Relaxed structures from a DFT study of CCCCHO adsorbed on Mo(110)

They can include metastable forms and reference structures, such as a clean host or a free molecule. Learned potentials proposed many of the starting structures, and made any amorphous part.

A slab (C4HMo64O), relaxed in rev-vdW-DF2 with the first 32 atoms held:
70
Lattice="10.9074 0 0 -3.6358 10.2836 0 0 0 22.5" pbc="T T F"
Mo 0 0 6
Mo 2.727 0 6
Mo 5.454 0 6
Mo 8.181 0 6
Mo -0.909 2.571 6
Mo 1.818 2.571 6
Mo 4.545 2.571 6
Mo 7.272 2.571 6
Mo -1.818 5.142 6
Mo 0.909 5.142 6
Mo 3.636 5.142 6
Mo 6.363 5.142 6
Mo -2.727 7.713 6
Mo 0 7.713 6
Mo 2.727 7.713 6
Mo 5.454 7.713 6
Mo 0.909 1.285 8.226
Mo 3.636 1.285 8.226
Mo 6.363 1.285 8.226
Mo 9.089 1.285 8.226
Mo 0 3.856 8.226
Mo 2.727 3.856 8.226
Mo 5.454 3.856 8.226
Mo 8.181 3.856 8.226
Mo -0.909 6.427 8.226
Mo 1.818 6.427 8.226
Mo 4.545 6.427 8.226
Mo 7.272 6.427 8.226
Mo -1.818 8.998 8.226
Mo 0.909 8.998 8.226
Mo 3.636 8.998 8.226
Mo 6.363 8.998 8.226
Mo 8.198 0.029 10.424
Mo 7.29 2.59 10.438
Mo 0.004 -0.001 10.453
Mo -0.902 2.577 10.459
Mo 1.813 2.574 10.457
Mo 4.557 2.568 10.461
Mo 0.899 5.134 10.455
Mo 6.352 5.15 10.459
Mo 9.084 5.138 10.464
Mo 3.627 5.157 10.473
Mo -0.003 7.691 10.45
Mo 2.722 7.715 10.511
Mo 5.462 7.72 10.46
Mo 8.182 7.707 10.459
Mo -0.903 10.271 10.476
Mo 1.829 10.274 10.488
Mo 0.87 1.276 12.617
Mo 6.382 1.29 12.635
Mo 9.126 1.274 12.585
Mo -0.015 3.85 12.597
Mo 2.712 3.824 12.585
Mo 8.162 3.828 12.579
Mo 5.437 3.851 12.586
Mo -0.891 6.419 12.597
Mo 7.247 6.425 12.597
Mo -1.831 8.982 12.592
Mo 3.743 8.997 12.643
Mo 6.385 8.977 12.614
Mo 3.534 1.335 12.681
Mo 4.568 6.341 12.7
Mo 1.77 6.391 12.672
Mo 0.851 8.932 12.733
C 4.856 0.504 13.954
C 2.273 9.927 14.182
O 3.236 6.342 14.338
C 2.321 8.523 14.322
C 3.377 7.672 14.677
H 4.084 7.879 15.487

A slab (C4HMo64O), relaxed in rev-vdW-DF2 with the first 32 atoms held:
70
Lattice="10.9074 0 0 -3.6358 10.2836 0 0 0 22.5" pbc="T T F"
Mo 0 0 6
Mo 2.727 0 6
Mo 5.454 0 6
Mo 8.181 0 6
Mo -0.909 2.571 6
Mo 1.818 2.571 6
Mo 4.545 2.571 6
Mo 7.272 2.571 6
Mo -1.818 5.142 6
Mo 0.909 5.142 6
Mo 3.636 5.142 6
Mo 6.363 5.142 6
Mo -2.727 7.713 6
Mo 0 7.713 6
Mo 2.727 7.713 6
Mo 5.454 7.713 6
Mo 0.909 1.285 8.226
Mo 3.636 1.285 8.226
Mo 6.363 1.285 8.226
Mo 9.089 1.285 8.226
Mo 0 3.856 8.226
Mo 2.727 3.856 8.226
Mo 5.454 3.856 8.226
Mo 8.181 3.856 8.226
Mo -0.909 6.427 8.226
Mo 1.818 6.427 8.226
Mo 4.545 6.427 8.226
Mo 7.272 6.427 8.226
Mo -1.818 8.998 8.226
Mo 0.909 8.998 8.226
Mo 3.636 8.998 8.226
Mo 6.363 8.998 8.226
Mo 8.206 0.032 10.42
Mo 7.29 2.583 10.448
Mo 0.908 5.123 10.437
Mo -0.005 7.676 10.435
Mo 0.008 0.005 10.453
Mo 5.467 -0.001 10.478
Mo -0.9 2.578 10.466
Mo 1.823 2.574 10.47
Mo 4.553 2.567 10.473
Mo 9.083 5.137 10.466
Mo 3.626 5.155 10.486
Mo 6.354 5.15 10.46
Mo 2.727 7.713 10.493
Mo 5.461 7.71 10.467
Mo 8.18 7.712 10.459
Mo -0.903 10.28 10.475
Mo 0.893 1.283 12.614
Mo 9.118 1.272 12.588
Mo 2.718 3.846 12.613
Mo 8.155 3.82 12.588
Mo -0.014 3.864 12.588
Mo 5.455 3.854 12.59
Mo -0.889 6.423 12.591
Mo 7.245 6.426 12.607
Mo -1.836 8.984 12.587
Mo 0.816 9.024 12.626
Mo 3.772 8.994 12.63
Mo 6.373 8.991 12.621
Mo 6.369 1.269 12.658
Mo 3.558 1.362 12.71
Mo 4.601 6.344 12.721
Mo 1.778 6.437 12.694
C 4.857 0.42 13.991
C 2.539 8.401 14.212
C 2.2 9.752 14.189
O 3.182 6.133 14.352
C 2.327 7.125 14.785
H 1.737 6.896 15.677

A slab (C4HMo64O), relaxed in rev-vdW-DF2 with the first 32 atoms held:
70
Lattice="10.9074 0 0 -3.6358 10.2836 0 0 0 22.5" pbc="T T F"
Mo 0 0 6
Mo 2.727 0 6
Mo 5.454 0 6
Mo 8.181 0 6
Mo -0.909 2.571 6
Mo 1.818 2.571 6
Mo 4.545 2.571 6
Mo 7.272 2.571 6
Mo -1.818 5.142 6
Mo 0.909 5.142 6
Mo 3.636 5.142 6
Mo 6.363 5.142 6
Mo -2.727 7.713 6
Mo 0 7.713 6
Mo 2.727 7.713 6
Mo 5.454 7.713 6
Mo 0.909 1.285 8.226
Mo 3.636 1.285 8.226
Mo 6.363 1.285 8.226
Mo 9.089 1.285 8.226
Mo 0 3.856 8.226
Mo 2.727 3.856 8.226
Mo 5.454 3.856 8.226
Mo 8.181 3.856 8.226
Mo -0.909 6.427 8.226
Mo 1.818 6.427 8.226
Mo 4.545 6.427 8.226
Mo 7.272 6.427 8.226
Mo -1.818 8.998 8.226
Mo 0.909 8.998 8.226
Mo 3.636 8.998 8.226
Mo 6.363 8.998 8.226
Mo -0.026 7.692 10.432
Mo 5.457 7.716 10.442
Mo 1.797 10.241 10.42
Mo -0.001 0.01 10.463
Mo 8.167 0.015 10.493
Mo -0.908 2.57 10.474
Mo 1.819 2.574 10.457
Mo 4.528 2.576 10.455
Mo 7.275 2.584 10.477
Mo -1.8 5.148 10.454
Mo 0.918 5.138 10.467
Mo 3.653 5.136 10.456
Mo 6.372 5.135 10.477
Mo -2.728 7.714 10.463
Mo 2.708 7.702 10.455
Mo -0.909 10.275 10.48
Mo 0.887 1.303 12.61
Mo 3.55 1.352 12.627
Mo 6.219 1.35 12.57
Mo 2.779 3.848 12.606
Mo -0.023 3.868 12.608
Mo 8.262 3.877 12.643
Mo 1.833 6.436 12.576
Mo 4.587 6.439 12.611
Mo -0.879 6.466 12.588
Mo 7.282 6.49 12.573
Mo 3.769 8.931 12.645
Mo -1.781 9.015 12.621
Mo 6.421 9.016 12.607
Mo 9.082 1.276 12.739
Mo 5.463 3.938 12.726
Mo 0.93 9.034 12.688
C 2.255 9.87 13.984
C 7.112 0.182 14.224
C 7.582 1.529 14.3
O 6.886 3.853 14.341
C 6.628 2.537 14.645
H 5.882 2.389 15.435
